Relaxed crystal structures

KCl3 (Pnma), relaxed in HSE06:
{"group": "Pnma", "cell": {"a": 9.414, "b": 5.843, "c": 8.546}, "sites": [["K", "4c", 0.8266, 0.25, 0.4412], ["Cl", "4c", 0.3796, 0.25, 0.567], ["Cl", "4c", 0.1639, 0.25, 0.3866], ["Cl", "4c", 0.5554, 0.25, 0.7165]]}

KCl (Fm-3m), relaxed in HSE06:
{"group": "Fm-3m", "cell": {"a": 6.344}, "sites": [["K", "4a", 0, 0, 0], ["Cl", "4b", 0.5, 0.5, 0.5]]}

KCl3 (C2/m), relaxed in r2SCAN+rVV10:
{"group": "C2/m", "cell": {"a": 8.036, "b": 5.435, "c": 6.367, "beta": 115.39}, "sites": [["K", "2a", 0, 0, 0], ["Cl", "2c", 0, 0, 0.5], ["Cl", "4i", 0.7038, 0, 0.2107]]}

KCl3 (P4/mmm), relaxed in r2SCAN+rVV10:
{"group": "P4/mmm", "cell": {"a": 4.014, "c": 7.638}, "sites": [["K", "1a", 0, 0, 0], ["Cl", "1d", 0.5, 0.5, 0.5], ["Cl", "2h", 0.5, 0.5, 0.1997]]}

KN3 (Pnnm), relaxed in r2SCAN+rVV10:
{"group": "Pnnm", "cell": {"a": 5.735, "b": 6.531, "c": 4.053}, "sites": [["K", "2a", 0, 0, 0], ["N", "2c", 0, 0.5, 0], ["N", "4g", 0.1754, 0.4065, 0]]}

KCl3 (P21/c), relaxed in r2SCAN+rVV10:
{"group": "P2_1/c", "cell": {"a": 4.547, "b": 7.388, "c": 6.982, "beta": 108.89}, "sites": [["K", "2a", 0, 0, 0], ["Cl", "2c", 0, 0, 0.5], ["Cl", "4e", 0.3721, 0.1696, 0.7339]]}

KCl3 (P21), relaxed in r2SCAN+rVV10:
{"group": "P2_1", "cell": {"a": 4.338, "b": 7.519, "c": 7.048, "beta": 107.44}, "sites": [["K", "2a", 0.0812, 0, 0.2317], ["Cl", "2a", 0.0767, 0.9499, 0.7635], ["Cl", "2a", 0.2821, 0.6289, 0.4597], ["Cl", "2a", 0.4488, 0.7725, 0.9876]]}

KCl3 (Pnnm), relaxed in r2SCAN:
{"group": "Pnnm", "cell": {"a": 5.558, "b": 8.864, "c": 4.862}, "sites": [["K", "2a", 0, 0, 0], ["Cl", "2c", 0, 0.5, 0], ["Cl", "4g", 0.2909, 0.3143, 0]]}
